Relaxed surfaces of AlCoRuSi (Pmma)

Miller indices refer to the conventional cell with roughly a = 4.0 Å, b = 2.9 Å, c = 8.1 Å. A slab's termination, or an adsorbate's site, needn't be the most stable one. Unless it was free, the lattice is the bulk crystal's, which may come from another functional.

A (100) slab (4 Al, 4 Co, 4 Ru and 4 Si atoms, net moment 1.2 μB), relaxed in RPBE:
16
Lattice="2.9181 0 0 0 8.2302 0 0 0 20.5932" pbc="T T F"
Al 0 0.948 7.105
Si 0 5.199 7.249
Ru 1.459 3.151 7.27
Co 1.459 7.092 7.269
Si 0 2.984 9.207
Co 1.459 1.023 9.264
Al 0 7.234 9.26
Ru 1.459 5.115 9.359
Ru 1.459 3.049 11.234
Al 0 0.929 11.333
Co 1.459 7.14 11.329
Si 0 5.179 11.386
Co 1.459 1.071 13.324
Si 0 2.964 13.345
Ru 1.459 5.012 13.323
Al 0 7.215 13.489

A (100) slab with H added as an adsorbate (8 Al, 8 Co, 1 H, 8 Ru and 8 Si atoms, net moment 2.4 μB), relaxed in RPBE with the first 16 atoms held:
33
Lattice="5.8363 0 0 0 8.2302 0 0 0 20.5932" pbc="T T F"
Al 0 0.948 5.855
Al 2.918 0.948 5.855
Ru 1.459 3.151 6.02
Ru 4.377 3.151 6.02
Si 0 5.199 5.999
Si 2.918 5.199 5.999
Co 1.459 7.092 6.019
Co 4.377 7.092 6.019
Co 1.459 1.023 8.014
Co 4.377 1.023 8.014
Si 0 2.984 7.957
Si 2.918 2.984 7.957
Al 0 7.234 8.01
Al 2.918 7.234 8.01
Ru 1.459 5.115 8.109
Ru 4.377 5.115 8.109
Ru 1.459 3.041 9.991
Ru 4.377 3.041 9.991
Al 0 0.927 10.053
Al 2.918 0.929 10.119
Si 0 5.176 10.135
Si 2.918 5.184 10.122
Co 1.455 7.146 10.087
Co 4.381 7.146 10.087
Co 1.344 1.1 12.107
Co 4.492 1.1 12.107
Si 2.918 2.934 12.093
Si 0 3.061 12.072
Ru 1.484 5.029 12.066
Ru 4.352 5.029 12.066
Al 0 7.149 12.221
Al 2.918 7.25 12.231
H 0 0.6 13.11

A (100) slab with H added as an adsorbate (8 Al, 8 Co, 1 H, 8 Ru and 8 Si atoms, net moment 2.4 μB), relaxed in RPBE with the first 16 atoms held:
33
Lattice="5.8363 0 0 0 8.2302 0 0 0 20.5932" pbc="T T F"
Al 0 0.948 5.855
Al 2.918 0.948 5.855
Ru 1.459 3.151 6.02
Ru 4.377 3.151 6.02
Si 0 5.199 5.999
Si 2.918 5.199 5.999
Co 1.459 7.092 6.019
Co 4.377 7.092 6.019
Co 1.459 1.023 8.014
Co 4.377 1.023 8.014
Si 0 2.984 7.957
Si 2.918 2.984 7.957
Al 0 7.234 8.01
Al 2.918 7.234 8.01
Ru 1.459 5.115 8.109
Ru 4.377 5.115 8.109
Ru 1.459 3.032 9.995
Ru 4.377 3.052 9.989
Al 0 0.927 10.084
Al 2.919 0.927 10.084
Si 0 5.176 10.134
Si 2.918 5.176 10.134
Co 1.459 7.135 10.08
Co 4.377 7.147 10.081
Co 1.459 1.079 12.102
Co 4.377 1.09 12.068
Si 2.924 2.991 12.093
Si 5.831 2.991 12.093
Ru 1.459 5.026 12.062
Ru 4.377 5.044 12.074
Al 0.021 7.226 12.236
Al 2.898 7.226 12.236
H 1.459 0.221 13.39
